Relaxed surfaces of W3SiRu2C (Fd-3m)

Miller indices refer to the conventional cell with roughly a = 11.3 Å. A slab's termination, or an adsorbate's site, needn't be the most stable one. Unless it was free, the lattice is the bulk crystal's, which may come from another functional.

A (111) slab (8 C, 16 Ru, 8 Si and 24 W atoms), relaxed in r2SCAN with the first 28 atoms held:
56
Lattice="8.0194 0 0 -4.0097 6.945 0 0 0 26.3857" pbc="T T F"
Ru -0.513 2.019 6.119
Ru 4.522 2.019 6.119
Ru 2.005 6.379 6.119
W 2.005 1.672 6.554
W 0.446 4.373 6.554
W 3.564 4.373 6.554
Ru -2.005 5.788 6.604
Si 4.032 0.013 7.377
Si 7.997 0.013 7.377
Si 6.015 3.447 7.377
C 2.005 3.473 7.573
Ru 6.015 1.158 8.243
W 0.432 2.564 8.713
W 3.578 2.564 8.713
W 2.005 5.289 8.713
Ru 2.005 0.388 8.832
Ru -0.667 5.015 8.832
Ru 4.676 5.015 8.832
W 4.462 0.261 10.319
W 7.567 0.261 10.319
W 6.015 2.95 10.319
C 0 2.315 10.769
C 4.01 2.315 10.769
Si -2.005 5.788 10.769
C 2.005 5.788 10.769
W 2.005 1.68 11.218
W 0.452 4.369 11.218
W 3.557 4.369 11.218
Ru -2.005 4.216 12.624
Ru -3.366 6.573 12.624
Ru -0.644 6.573 12.624
W -0.442 2.06 12.914
W 4.452 2.06 12.914
W 2.005 6.298 12.914
Ru 2.005 3.473 13.107
Si 2.005 1.153 14.079
C 6.015 1.158 14.083
Si -0.004 4.632 14.079
Si 4.014 4.632 14.079
Ru -2.005 5.788 14.863
W 4.437 0.247 15.235
W 7.592 0.247 15.235
W 6.015 2.979 15.235
Ru 0.665 2.699 15.411
Ru 3.344 2.699 15.411
Ru 2.005 5.019 15.411
W 2.005 0.513 16.959
W -0.559 4.953 16.959
W 4.568 4.953 16.959
W -0.602 1.968 17.423
W 4.611 1.968 17.423
Si 2.005 3.473 17.448
W 2.005 6.482 17.423
C -2.005 3.552 17.569
C -3.941 6.905 17.569
C -0.069 6.905 17.569

A (111) slab (8 C, 16 Ru, 8 Si and 24 W atoms), relaxed in r2SCAN with the first 28 atoms held:
56
Lattice="8.0194 0 0 -4.0097 6.945 0 0 0 26.3857" pbc="T T F"
C -2.005 3.552 6.319
C -3.94 6.905 6.319
C -0.069 6.905 6.319
W -0.61 1.963 6.451
W 4.62 1.963 6.451
Si 2.005 3.473 6.454
W 2.005 6.492 6.451
W 2.005 0.515 6.921
W -0.556 4.951 6.921
W 4.566 4.951 6.921
Ru 0.647 2.689 8.459
Ru 3.363 2.689 8.459
Ru 2.005 5.04 8.459
W 4.428 0.242 8.679
W 7.601 0.242 8.679
W 6.015 2.989 8.679
Ru -2.005 5.788 9.003
Si 2.005 1.158 9.843
C 6.015 1.158 9.843
Si 0 4.63 9.843
Si 4.01 4.63 9.843
Ru 2.005 3.473 10.693
W -0.452 2.054 11.031
W 4.462 2.054 11.031
W 2.005 6.31 11.031
Ru -2.005 4.214 11.218
Ru -3.367 6.574 11.218
Ru -0.642 6.574 11.218
W 2.005 1.647 12.664
W 0.424 4.385 12.664
W 3.586 4.385 12.664
C -0.006 2.312 13.078
C 4.015 2.312 13.078
Si -2.005 5.788 13.099
C 2.005 5.794 13.078
W 4.455 0.257 13.619
W 7.574 0.257 13.619
W 6.015 2.958 13.619
Ru 2.005 0.368 15.069
W 0.471 2.587 15.117
W 3.538 2.587 15.117
Ru -0.683 5.025 15.069
Ru 4.693 5.025 15.069
W 2.005 5.243 15.117
Ru 6.015 1.158 15.647
C 2.005 3.473 16.314
Si 4.044 0.02 16.51
Si 7.985 0.02 16.51
Si 6.015 3.433 16.51
W 2.005 1.669 17.319
W 0.443 4.375 17.319
W 3.567 4.375 17.319
Ru -2.005 5.788 17.303
Ru -0.503 2.025 17.769
Ru 4.513 2.025 17.769
Ru 2.005 6.368 17.769

A (111) slab with N added as an adsorbate (8 C, 1 N, 16 Ru, 8 Si and 24 W atoms), relaxed in r2SCAN with the first 28 atoms held:
57
Lattice="8.0194 0 0 -4.0097 6.945 0 0 0 26.3857" pbc="T T F"
C -2.005 3.552 6.319
C -3.94 6.905 6.319
C -0.069 6.905 6.319
W -0.61 1.963 6.451
W 4.62 1.963 6.451
Si 2.005 3.473 6.454
W 2.005 6.492 6.451
W 2.005 0.515 6.921
W -0.556 4.951 6.921
W 4.566 4.951 6.921
Ru 0.647 2.689 8.459
Ru 3.363 2.689 8.459
Ru 2.005 5.04 8.459
W 4.428 0.242 8.679
W 7.601 0.242 8.679
W 6.015 2.989 8.679
Ru -2.005 5.788 9.003
Si 2.005 1.158 9.843
C 6.015 1.158 9.843
Si 0 4.63 9.843
Si 4.01 4.63 9.843
Ru 2.005 3.473 10.693
W -0.452 2.054 11.031
W 4.462 2.054 11.031
W 2.005 6.31 11.031
Ru -2.005 4.214 11.218
Ru -3.367 6.574 11.218
Ru -0.642 6.574 11.218
W 2.011 1.646 12.642
W 3.591 4.382 12.641
W 0.418 4.389 12.671
C 0.006 2.312 13.086
C 4.025 2.306 13.093
Si -2.006 5.788 13.113
C 2.01 5.783 13.086
W 4.444 0.247 13.615
W 7.559 0.265 13.58
W 6.017 2.972 13.615
Ru 2.011 0.418 15.031
Ru 4.655 4.995 15.031
W 0.429 2.558 15.142
Ru -0.699 5.035 15.123
W 2.01 5.295 15.142
W 3.625 2.538 15.165
Ru 5.995 1.168 15.617
C 2.026 3.46 16.254
Si 7.983 0.022 16.45
Si 3.957 0.057 16.564
Si 5.941 3.488 16.561
W 0.439 4.376 17.269
Ru -2.122 5.854 17.307
W 1.988 1.751 17.464
W 3.488 4.348 17.463
Ru -0.526 2.028 17.726
Ru 1.99 6.386 17.726
Ru 4.755 1.885 17.849
N 3.182 2.794 18.623

A (111) slab with N added as an adsorbate (8 C, 1 N, 16 Ru, 8 Si and 24 W atoms), relaxed in r2SCAN with the first 28 atoms held:
57
Lattice="8.0194 0 0 -4.0097 6.945 0 0 0 26.3857" pbc="T T F"
C -2.005 3.552 6.319
C -3.94 6.905 6.319
C -0.069 6.905 6.319
W -0.61 1.963 6.451
W 4.62 1.963 6.451
Si 2.005 3.473 6.454
W 2.005 6.492 6.451
W 2.005 0.515 6.921
W -0.556 4.951 6.921
W 4.566 4.951 6.921
Ru 0.647 2.689 8.459
Ru 3.363 2.689 8.459
Ru 2.005 5.04 8.459
W 4.428 0.242 8.679
W 7.601 0.242 8.679
W 6.015 2.989 8.679
Ru -2.005 5.788 9.003
Si 2.005 1.158 9.843
C 6.015 1.158 9.843
Si 0 4.63 9.843
Si 4.01 4.63 9.843
Ru 2.005 3.473 10.693
W -0.452 2.054 11.031
W 4.462 2.054 11.031
W 2.005 6.31 11.031
Ru -2.005 4.214 11.218
Ru -3.367 6.574 11.218
Ru -0.642 6.574 11.218
W 2.004 1.666 12.69
W 0.439 4.375 12.689
W 3.57 4.376 12.689
C -0.014 2.307 13.077
C 4.022 2.307 13.077
Si -2.005 5.788 13.093
C 2.004 5.803 13.077
W 4.44 0.249 13.622
W 7.588 0.248 13.622
W 6.014 2.975 13.622
Ru 2.004 0.362 15.09
W 0.511 2.61 15.104
W 3.496 2.611 15.103
Ru -0.689 5.028 15.087
Ru 4.698 5.028 15.088
W 2.004 5.195 15.103
Ru 6.014 1.156 15.551
C 2.003 3.472 16.344
Si 4.058 0.029 16.473
Si 7.97 0.028 16.474
Si 6.014 3.415 16.472
W 2.004 1.658 17.311
W 0.432 4.38 17.311
W 3.575 4.38 17.31
Ru -2.004 5.785 17.317
Ru -0.574 1.985 17.834
Ru 4.581 1.985 17.833
Ru 2.004 6.449 17.834
N 6.013 1.158 18.84

A (111) slab with O added as an adsorbate (8 C, 1 O, 16 Ru, 8 Si and 24 W atoms), relaxed in r2SCAN with the first 28 atoms held:
57
Lattice="8.0194 0 0 -4.0097 6.945 0 0 0 26.3857" pbc="T T F"
C -2.005 3.552 6.319
C -3.94 6.905 6.319
C -0.069 6.905 6.319
W -0.61 1.963 6.451
W 4.62 1.963 6.451
Si 2.005 3.473 6.454
W 2.005 6.492 6.451
W 2.005 0.515 6.921
W -0.556 4.951 6.921
W 4.566 4.951 6.921
Ru 0.647 2.689 8.459
Ru 3.363 2.689 8.459
Ru 2.005 5.04 8.459
W 4.428 0.242 8.679
W 7.601 0.242 8.679
W 6.015 2.989 8.679
Ru -2.005 5.788 9.003
Si 2.005 1.158 9.843
C 6.015 1.158 9.843
Si 0 4.63 9.843
Si 4.01 4.63 9.843
Ru 2.005 3.473 10.693
W -0.452 2.054 11.031
W 4.462 2.054 11.031
W 2.005 6.31 11.031
Ru -2.005 4.214 11.218
Ru -3.367 6.574 11.218
Ru -0.642 6.574 11.218
W 2.003 1.648 12.645
W 0.424 4.383 12.645
W 3.58 4.382 12.694
C -0.004 2.313 13.095
C 4.016 2.313 13.084
Si -2.013 5.783 13.106
C 2.006 5.794 13.084
W 4.468 0.265 13.579
W 7.598 0.253 13.628
W 6.023 2.981 13.628
Ru 2.001 0.414 15.026
Ru -0.646 4.998 15.026
W 3.547 2.59 15.124
Ru 4.732 5.047 15.135
W 2.012 5.249 15.124
W 0.413 2.553 15.169
Ru 6.032 1.168 15.59
C 2.009 3.475 16.3
Si 4.068 0.034 16.419
Si 0.041 0.055 16.551
Si -1.937 3.48 16.551
W 3.592 4.389 17.281
Ru -1.852 5.876 17.31
W 2.08 1.713 17.432
W 0.519 4.417 17.432
Ru 4.549 2.022 17.725
Ru 2.021 6.401 17.725
Ru -0.68 1.922 17.799
O 0.936 2.856 18.648

A (111) slab with O added as an adsorbate (8 C, 1 O, 16 Ru, 8 Si and 24 W atoms), relaxed in r2SCAN with the first 28 atoms held:
57
Lattice="8.0194 0 0 -4.0097 6.945 0 0 0 26.3857" pbc="T T F"
C -2.005 3.552 6.319
C -3.94 6.905 6.319
C -0.069 6.905 6.319
W -0.61 1.963 6.451
W 4.62 1.963 6.451
Si 2.005 3.473 6.454
W 2.005 6.492 6.451
W 2.005 0.515 6.921
W -0.556 4.951 6.921
W 4.566 4.951 6.921
Ru 0.647 2.689 8.459
Ru 3.363 2.689 8.459
Ru 2.005 5.04 8.459
W 4.428 0.242 8.679
W 7.601 0.242 8.679
W 6.015 2.989 8.679
Ru -2.005 5.788 9.003
Si 2.005 1.158 9.843
C 6.015 1.158 9.843
Si 0 4.63 9.843
Si 4.01 4.63 9.843
Ru 2.005 3.473 10.693
W -0.452 2.054 11.031
W 4.462 2.054 11.031
W 2.005 6.31 11.031
Ru -2.005 4.214 11.218
Ru -3.367 6.574 11.218
Ru -0.642 6.574 11.218
W 2.007 1.656 12.675
W 0.432 4.383 12.673
W 3.58 4.382 12.675
C -0.006 2.312 13.074
C 4.021 2.312 13.075
Si -2.004 5.789 13.103
C 2.007 5.798 13.075
W 4.449 0.254 13.619
W 7.585 0.253 13.62
W 6.017 2.971 13.621
Ru 2.008 0.374 15.086
W 0.481 2.593 15.119
W 3.534 2.593 15.119
Ru -0.677 5.025 15.083
Ru 4.693 5.026 15.086
W 2.008 5.238 15.12
Ru 6.019 1.16 15.573
C 2.007 3.475 16.284
Si 4.056 0.027 16.479
Si 7.982 0.026 16.483
Si 6.017 3.426 16.481
W 2.008 1.688 17.322
W 0.459 4.369 17.321
W 3.555 4.369 17.321
Ru -1.998 5.789 17.302
Ru -0.53 2.009 17.83
Ru 4.546 2.009 17.83
Ru 2.008 6.406 17.83
O 6.017 1.159 18.941

A (111) slab with O added as an adsorbate (8 C, 1 O, 16 Ru, 8 Si and 24 W atoms), relaxed in r2SCAN with the first 28 atoms held:
57
Lattice="8.0194 0 0 -4.0097 6.945 0 0 0 26.3857" pbc="T T F"
Ru -0.513 2.019 6.119
Ru 4.522 2.019 6.119
Ru 2.005 6.379 6.119
W 2.005 1.672 6.554
W 0.446 4.373 6.554
W 3.564 4.373 6.554
Ru -2.005 5.788 6.604
Si 4.032 0.013 7.377
Si 7.997 0.013 7.377
Si 6.015 3.447 7.377
C 2.005 3.473 7.573
Ru 6.015 1.158 8.243
W 0.432 2.564 8.713
W 3.578 2.564 8.713
W 2.005 5.289 8.713
Ru 2.005 0.388 8.832
Ru -0.667 5.015 8.832
Ru 4.676 5.015 8.832
W 4.462 0.261 10.319
W 7.567 0.261 10.319
W 6.015 2.95 10.319
C 0 2.315 10.769
C 4.01 2.315 10.769
Si -2.005 5.788 10.769
C 2.005 5.788 10.769
W 2.005 1.68 11.218
W 0.452 4.369 11.218
W 3.557 4.369 11.218
Ru -2.016 4.203 12.636
Ru -0.638 6.59 12.636
Ru -3.372 6.577 12.651
W -0.433 2.06 12.89
W 4.393 2.094 12.908
W 2.009 6.29 12.89
Ru 2.026 3.46 13.14
C 5.974 1.181 14.025
Si -0.053 4.661 14.044
Si 2.01 1.167 14.072
Si 4.004 4.621 14.072
Ru -2.086 5.834 14.918
W 4.424 0.282 15.176
W 5.977 2.972 15.176
W 7.433 0.339 15.306
Ru 0.662 2.722 15.354
Ru 1.983 5.011 15.354
Ru 3.33 2.707 15.67
W 2.06 0.621 16.843
W -0.469 4.901 16.828
W 4.502 4.851 16.843
W -0.54 1.959 17.437
C -1.964 3.537 17.414
W 2.043 6.433 17.437
C -0.035 6.877 17.414
Si 1.784 3.6 17.454
C -3.879 6.87 17.492
W 4.666 1.936 17.87
O 4.228 2.189 19.503
